Relaxed structures: Al0.1875Ga0.8125P/Al0.375Ga0.625As0.625P0.375 on Al0.375Ga0.625P(001)

Each layer is strained to the substrate's lattice, and an alloy is one quasirandom cell.

Bulk Al0.375Ga0.625As0.625P0.375, strained in its (001) plane (6 Al, 10 As, 10 Ga and 6 P atoms), relaxed in r2SCAN+rVV10:
32
Lattice="7.7018 0 0 0 7.7018 0 0 0 11.3865" pbc="T T T"
Ga 0.05 3.802 0.703
Ga 3.802 3.849 0.738
Ga 3.845 0.002 0.783
Al 0.005 0.051 0.755
P 1.925 0.014 2.137
P 5.778 0.016 2.128
P 1.923 3.835 2.131
As 5.781 3.835 2.131
Ga 1.968 1.926 3.52
Ga 1.924 5.773 3.475
Al 5.779 5.825 3.515
Al 5.73 1.877 3.563
As 0.011 1.907 4.954
P 3.835 1.909 4.959
As 0.011 5.794 4.956
As 3.839 5.793 4.962
Al 0.053 0.002 6.436
Al 3.795 0.05 6.409
Al 0.004 3.849 6.379
Ga 3.846 3.803 6.359
P 1.927 0.017 7.839
As 5.773 0.015 7.829
As 1.925 3.836 7.832
As 5.778 3.834 7.829
Ga 1.932 5.822 9.22
Ga 1.886 1.882 9.269
Ga 5.818 1.924 9.314
Ga 5.771 5.776 9.267
P 0.017 1.91 10.696
As 3.836 1.911 10.699
As 0.018 5.793 10.699
As 3.835 5.79 10.7

A superlattice of the two layers (13 Al, 14 As, 35 Ga and 34 P atoms), relaxed in r2SCAN:
96
Lattice="7.7018 0 0 0 7.7018 0 0 0 33.3978" pbc="T T T"
Ga 3.846 3.815 0.642
Al 0.012 0.004 0.705
Ga 3.835 0.035 0.653
Ga 0.002 3.848 0.686
P 1.938 0.007 2.049
P 5.76 0.007 2.026
P 1.937 3.844 2.03
P 5.762 3.844 2.024
Ga 1.932 1.93 3.407
Ga 5.769 1.926 3.398
Ga 1.94 5.771 3.393
Ga 5.76 5.775 3.384
P 7.699 5.775 4.742
P 3.852 1.928 4.769
P 7.699 1.927 4.758
P 3.852 5.774 4.766
Ga 3.852 3.852 6.128
Al 7.701 3.854 6.114
Al -0.001 7.698 6.113
Ga 3.851 7.701 6.126
P 1.924 3.852 7.482
P 5.778 3.852 7.482
P 1.923 7.7 7.483
P 5.779 7.7 7.483
Ga 1.929 1.927 8.846
Ga 5.773 1.928 8.845
Ga 1.929 5.774 8.848
Ga 5.773 5.774 8.846
P 3.853 1.926 10.211
P 7.701 1.926 10.206
P 3.853 5.775 10.209
P 7.701 5.775 10.206
Al 7.698 0 11.565
Ga 0 3.851 11.569
Ga 3.852 3.852 11.573
Ga 3.856 7.7 11.57
P 1.925 3.852 12.931
P 5.778 3.852 12.935
P 1.924 7.699 12.916
P 5.779 7.699 12.936
Ga 1.93 1.917 14.278
Ga 5.773 1.927 14.295
Ga 1.923 5.783 14.287
Ga 5.78 5.773 14.305
P 0.009 1.915 15.648
P 3.843 1.92 15.647
P 3.843 5.782 15.649
P 0.009 5.782 15.669
Al 0.003 0.008 17.039
Ga 3.844 0 17.019
Ga 0.038 3.837 17.003
Ga 3.814 3.851 16.991
P 1.935 0.007 18.4
P 5.765 0.01 18.394
P 1.935 3.843 18.398
As 5.768 3.842 18.42
Ga 1.97 1.926 19.781
Al 5.728 1.873 19.832
Ga 1.936 5.775 19.75
Al 5.769 5.83 19.797
As 0.012 1.907 21.22
P 3.834 1.906 21.231
As 0.013 5.797 21.224
As 3.839 5.795 21.251
Al 0.005 3.849 22.648
Ga 3.847 3.798 22.637
Al 0.054 0.004 22.708
Al 3.796 0.053 22.689
P 1.926 0.019 24.117
As 5.775 0.017 24.106
As 1.923 3.837 24.109
As 5.781 3.834 24.106
Ga 1.887 1.882 25.549
Ga 1.932 5.824 25.5
Ga 5.771 5.776 25.547
Ga 5.821 1.924 25.595
P 0.02 1.907 26.979
As 3.837 1.91 26.982
As 0.018 5.794 26.982
As 3.834 5.794 26.983
Al 0.005 0.05 28.428
Ga 0.054 3.8 28.371
Ga 3.798 3.85 28.408
Ga 3.845 0.004 28.462
P 1.921 0.017 29.817
P 5.782 0.021 29.808
P 1.922 3.834 29.809
As 5.781 3.835 29.791
Ga 1.969 1.927 31.21
Al 5.73 1.89 31.238
Ga 1.915 5.774 31.153
Al 5.788 5.816 31.178
As 0.004 1.916 32.637
P 3.843 1.921 32.638
As 0.005 5.787 32.639
As 3.846 5.779 32.613
